Relaxed point defects in Sc2O3 (R-3c)

Each is one defect in a periodic cell, named by the atoms that it adds and removes. Nearby atoms may have rearranged, and its site needn't be the most stable one. Unless it was free, the lattice is the bulk crystal's, which may come from another functional.

Cr in place of one Sc atom (CrO114Sc75, atomic moments summing to 2.7 μB), relaxed in r2SCAN:
190
Lattice="0 0 -14.2216 7.999 10.7758 4.7405 13.3316 -1.5394 -4.7405" pbc="T T T"
O 14.353 -0.084 -17.757
Sc 10.707 -0.024 -16.294
O 12.603 -0.168 -15.466
O 7.203 -0.156 -15.407
O 9.884 1.681 -15.41
O 15.204 1.692 -15.409
O 12.264 3.076 -15.406
O 15.205 4.462 -15.403
Sc 8.009 1.54 -14.548
Sc 13.345 1.544 -14.549
Sc 16.012 6.164 -14.538
Sc 10.671 3.073 -13.903
Sc 16.003 3.082 -13.9
Sc 18.696 7.721 -13.876
O 14.134 0.151 -13.051
O 11.744 1.522 -13.053
O 3.467 0.162 -13.044
O 8.794 0.16 -13.035
O 6.403 1.541 -13.038
O 3.435 2.909 -13.045
O 8.801 2.92 -13.038
O 14.13 2.918 -13.041
O 11.462 4.773 -13.033
O 16.797 4.777 -13.032
O 14.408 6.16 -13.033
O 16.811 7.544 -13.028
O 19.559 9.393 -13.017
Sc 5.328 0.004 -12.17
Sc 10.663 0 -12.171
Sc 7.998 4.618 -12.174
Sc 13.333 4.619 -12.171
Sc 16.001 9.238 -12.17
Cr 0 0 -12.056
Sc 2.625 1.516 -11.553
Sc 7.998 1.541 -11.532
Sc 13.333 1.536 -11.534
Sc 5.331 6.159 -11.529
Sc 10.663 6.161 -11.524
Sc 15.998 6.161 -11.527
O 1.552 -0.054 -10.725
O 6.923 0.004 -10.663
O 12.261 -0.002 -10.667
O 4.513 1.376 -10.67
O 9.87 1.382 -10.667
O 15.2 1.382 -10.667
O 7.2 3.24 -10.667
O 12.535 3.234 -10.668
O 4.262 4.617 -10.666
O 9.592 4.62 -10.664
O 14.928 4.618 -10.664
O 7.205 6.007 -10.669
O 12.533 6.001 -10.664
O 17.867 6.005 -10.665
O 9.863 7.861 -10.653
O 15.196 7.859 -10.663
O 12.254 9.244 -10.659
O 17.596 9.243 -10.668
Sc 5.328 3.07 -9.808
Sc 10.665 3.08 -9.8
Sc 16.001 3.079 -9.799
Sc 7.99 7.71 -9.805
Sc 13.319 7.706 -9.797
Sc 18.654 7.706 -9.809
Sc 0 0 -9.173
Sc 5.325 -0.001 -9.163
Sc 10.667 -0.001 -9.157
Sc 7.999 4.629 -9.161
Sc 13.333 4.62 -9.159
Sc 15.993 9.24 -9.159
Sc 10.628 9.252 -9.136
O 3.445 -0.156 -8.312
O 8.799 -0.159 -8.293
O 14.13 -0.159 -8.29
O 6.127 1.694 -8.298
O 11.462 1.7 -8.296
O 3.74 3.08 -8.295
O 9.068 3.085 -8.296
O 14.405 3.081 -8.29
O 6.132 4.46 -8.297
O 11.463 4.462 -8.295
O 16.799 4.461 -8.293
O 8.8 6.347 -8.304
O 14.124 6.319 -8.293
O 6.406 7.692 -8.304
O 11.725 7.708 -8.287
O 17.071 7.7 -8.3
O 14.128 9.08 -8.291
O 19.465 9.087 -8.31
O 8.749 9.164 -8.276
Sc 2.667 1.541 -7.43
Sc 7.999 1.541 -7.433
Sc 13.33 1.54 -7.424
Sc 5.339 6.16 -7.43
Sc 10.663 6.16 -7.429
Sc 15.997 6.159 -7.43
Sc 5.334 3.079 -6.792
Sc 10.667 3.079 -6.788
Sc 15.996 3.076 -6.784
Sc 7.999 7.745 -6.813
Sc 13.329 7.695 -6.787
Sc 18.667 7.7 -6.793
O 7.176 9.459 -5.985
O 1.867 0.159 -5.927
O 7.203 0.159 -5.924
O 12.535 0.163 -5.933
O 4.261 1.538 -5.926
O 9.599 1.533 -5.929
O 14.924 1.533 -5.912
O 7.205 2.92 -5.926
O 12.531 2.911 -5.918
O 4.541 4.779 -5.923
O 9.865 4.777 -5.926
O 15.2 4.775 -5.923
O 6.934 6.18 -5.929
O 12.259 6.153 -5.922
O 17.595 6.161 -5.928
O 9.861 7.539 -5.928
O 15.201 7.541 -5.923
O 12.529 9.393 -5.925
O 17.867 9.394 -5.926
Sc 0 0 -5.052
Sc 5.334 -0.001 -5.06
Sc 10.681 0.002 -5.065
Sc 7.994 4.627 -5.067
Sc 13.33 4.603 -5.056
Sc 10.663 9.223 -5.068
Sc 15.996 9.239 -5.058
Sc 2.664 1.539 -4.417
Sc 8.008 1.534 -4.42
Sc 13.337 1.5 -4.395
Sc 5.335 6.165 -4.422
Sc 10.665 6.152 -4.419
Sc 15.996 6.158 -4.418
O 3.74 0 -3.555
O 9.095 -0.019 -3.564
O 6.137 1.38 -3.555
O 11.458 1.382 -3.563
O 3.462 3.236 -3.553
O 8.796 3.235 -3.557
O 6.403 4.623 -3.557
O 11.736 4.616 -3.551
O 17.068 4.617 -3.555
O 8.797 5.997 -3.554
O 14.129 5.994 -3.552
O 6.141 7.871 -3.572
O 11.46 7.856 -3.56
O 9.061 9.236 -3.57
O 14.4 9.239 -3.552
O 14.125 3.221 -3.547
O 16.793 7.856 -3.55
O 19.736 9.237 -3.55
Sc 5.333 3.079 -2.693
Sc 10.664 3.072 -2.689
Sc 15.997 3.076 -2.689
Sc 8 7.696 -2.69
Sc 13.331 7.695 -2.69
Sc 18.664 7.695 -2.683
Sc 7.998 4.617 -2.051
Sc 10.661 9.238 -2.053
Sc 0 0 -2.035
Sc 5.332 -0.002 -2.048
Sc 13.334 4.617 -2.046
Sc 16.001 9.237 -2.043
O 1.873 -0.161 -1.192
O 4.527 1.697 -1.188
O 6.925 3.077 -1.186
O 4.535 4.458 -1.183
O 9.867 4.454 -1.182
O 7.2 6.317 -1.186
O 12.532 6.316 -1.183
O 17.876 6.318 -1.178
O 9.594 7.698 -1.186
O 14.928 7.698 -1.183
O 7.203 9.08 -1.186
O 12.531 9.079 -1.187
O 17.874 9.08 -1.171
Sc 2.66 1.525 -0.324
Sc 5.332 6.157 -0.319
Sc 10.664 6.155 -0.318
Sc 5.323 3.074 0.32
Sc 7.999 7.699 0.324
Sc 13.332 7.695 0.322
O 6.126 4.772 1.185
O 9.07 6.16 1.188
O 6.129 7.537 1.185
O 11.464 7.536 1.191
O 8.795 9.394 1.191
O 14.13 9.394 1.186
Sc 10.667 9.238 2.058
O 6.923 9.235 3.548

Cr in place of one Sc atom (CrO114Sc75, charge +2, atomic moments summing to 0.9 μB), relaxed in r2SCAN:
190
Lattice="0 0 -14.2216 7.999 10.7758 4.7405 13.3316 -1.5394 -4.7405" pbc="T T T"
O 14.208 -0.175 -17.675
Sc 10.685 0.015 -16.275
O 12.62 -0.22 -15.497
O 7.214 -0.152 -15.419
O 9.88 1.682 -15.411
O 15.188 1.684 -15.433
O 12.26 3.074 -15.414
O 15.205 4.465 -15.412
Sc 7.999 1.548 -14.539
Sc 13.345 1.554 -14.546
Sc 15.999 6.166 -14.54
Sc 13.329 -1.539 -13.886
Sc 10.674 3.081 -13.899
Sc 16.004 3.082 -13.91
Sc 18.677 7.701 -13.899
O 14.136 0.156 -13.062
O 11.745 1.512 -13.071
O 3.384 2.888 -13.059
O 14.125 2.917 -13.059
O 3.44 0.175 -13.041
O 8.789 0.168 -13.035
O 6.395 1.554 -13.034
O 8.801 2.926 -13.036
O 11.456 4.781 -13.029
O 16.798 4.776 -13.043
O 14.412 6.164 -13.036
O 16.825 7.542 -13.032
O 19.723 9.379 -12.965
Sc 5.339 0.007 -12.172
Sc 10.657 0.005 -12.169
Sc 8 4.62 -12.177
Sc 13.332 4.621 -12.176
Sc 16.007 9.227 -12.173
Cr 0.012 -0.002 -12.109
Sc 2.668 1.529 -11.529
Sc 8 1.547 -11.526
Sc 13.332 1.539 -11.535
Sc 5.307 6.153 -11.547
Sc 10.668 6.169 -11.521
Sc 15.999 6.157 -11.532
O 1.516 -0.026 -10.748
O 6.916 0.008 -10.666
O 12.26 0.005 -10.668
O 4.515 1.388 -10.673
O 9.869 1.389 -10.667
O 15.198 1.385 -10.67
O 12.534 3.239 -10.676
O 7.211 3.253 -10.656
O 4.252 4.606 -10.683
O 9.587 4.643 -10.65
O 14.927 4.621 -10.667
O 7.184 6 -10.673
O 12.538 6.005 -10.665
O 17.88 6.009 -10.68
O 15.208 7.862 -10.668
O 17.612 9.251 -10.685
O 9.845 7.884 -10.631
O 12.247 9.25 -10.639
Sc 7.948 7.647 -9.869
Sc 13.33 -1.534 -9.799
Sc 5.336 3.083 -9.8
Sc 10.668 3.086 -9.807
Sc 15.999 3.08 -9.8
Sc 13.349 7.687 -9.798
Sc 18.642 7.711 -9.808
Sc 5.326 0.001 -9.158
Sc 10.668 0.006 -9.158
Sc 8.008 4.621 -9.152
Sc 13.332 4.619 -9.16
Sc 10.721 9.254 -9.198
Sc 15.996 9.253 -9.162
O 8.803 -0.157 -8.286
O 14.135 -0.159 -8.287
O 3.433 -0.145 -8.329
O 6.128 1.701 -8.296
O 11.46 1.71 -8.295
O 3.744 3.089 -8.298
O 9.067 3.095 -8.291
O 14.404 3.082 -8.286
O 6.141 4.471 -8.294
O 11.458 4.474 -8.297
O 16.799 4.463 -8.292
O 14.124 6.325 -8.296
O 8.797 6.427 -8.318
O 6.439 7.719 -8.298
O 11.727 7.723 -8.299
O 17.073 7.703 -8.314
O 14.128 9.087 -8.302
O 19.459 9.094 -8.32
O 8.686 9.426 -8.18
Sc 7.997 1.542 -7.431
Sc 13.328 1.541 -7.44
Sc 2.669 1.551 -7.432
Sc 5.323 6.156 -7.436
Sc 10.67 6.178 -7.437
Sc 16 6.163 -7.432
Sc 13.329 -1.528 -6.783
Sc 5.334 3.08 -6.786
Sc 10.666 3.101 -6.8
Sc 15.99 3.082 -6.783
Sc 7.957 7.69 -6.763
Sc 13.334 7.706 -6.789
Sc 18.666 7.707 -6.794
O 9.846 7.574 -5.961
O 7.189 9.491 -6.016
O 1.867 0.162 -5.929
O 7.215 0.157 -5.912
O 12.538 0.173 -5.927
O 4.262 1.54 -5.928
O 9.603 1.55 -5.927
O 14.918 1.521 -5.896
O 7.204 2.911 -5.915
O 12.529 2.916 -5.909
O 4.543 4.791 -5.928
O 9.851 4.801 -5.944
O 15.198 4.784 -5.925
O 6.937 6.173 -5.928
O 12.249 6.168 -5.931
O 17.595 6.166 -5.933
O 15.202 7.548 -5.925
O 12.524 9.407 -5.937
O 17.868 9.399 -5.926
Sc 5.333 0 -5.067
Sc 10.669 0.049 -5.101
Sc 7.996 4.609 -5.052
Sc 13.331 4.631 -5.061
Sc 10.668 9.23 -5.067
Sc 16 9.246 -5.057
Sc 2.667 1.545 -4.421
Sc 8.004 1.528 -4.414
Sc 13.306 1.552 -4.432
Sc 5.329 6.171 -4.416
Sc 10.658 6.159 -4.426
Sc 15.995 6.167 -4.421
O 9.143 -0.047 -3.572
O 11.459 1.377 -3.559
O 8.791 3.231 -3.552
O 14.111 3.226 -3.556
O 6.4 4.628 -3.553
O 11.729 4.629 -3.559
O 17.063 4.62 -3.554
O 8.795 5.997 -3.557
O 14.124 6.001 -3.555
O 6.152 7.882 -3.59
O 11.457 7.867 -3.579
O 9.06 9.233 -3.582
O 14.404 9.247 -3.55
O 3.738 0.003 -3.549
O 6.141 1.378 -3.55
O 3.46 3.24 -3.549
O 16.799 7.858 -3.54
O 19.737 9.244 -3.543
Sc 5.333 3.086 -2.695
Sc 10.662 3.091 -2.69
Sc 15.976 3.084 -2.697
Sc 8 7.695 -2.689
Sc 13.329 7.706 -2.694
Sc 18.667 7.703 -2.69
Sc 5.349 -0.002 -2.063
Sc 10.659 9.241 -2.055
Sc 7.994 4.622 -2.044
Sc 13.329 4.626 -2.048
Sc 16.004 9.237 -2.04
O 1.862 -0.158 -1.163
O 4.531 1.691 -1.19
O 6.914 3.084 -1.177
O 4.525 4.455 -1.175
O 9.867 4.455 -1.181
O 7.197 6.322 -1.186
O 12.529 6.323 -1.184
O 17.895 6.324 -1.154
O 9.592 7.703 -1.185
O 14.926 7.701 -1.183
O 7.201 9.084 -1.189
O 12.528 9.083 -1.191
O 17.894 9.088 -1.151
Sc 2.711 1.535 -0.368
Sc 5.327 6.164 -0.327
Sc 10.66 6.162 -0.317
Sc 5.324 3.088 0.324
Sc 7.993 7.703 0.321
Sc 13.33 7.698 0.32
O 6.12 4.774 1.186
O 9.068 6.173 1.199
O 6.127 7.542 1.194
O 11.461 7.547 1.201
O 8.787 9.398 1.195
O 14.131 9.396 1.191
Sc 10.655 9.246 2.031
O 6.935 9.252 3.581
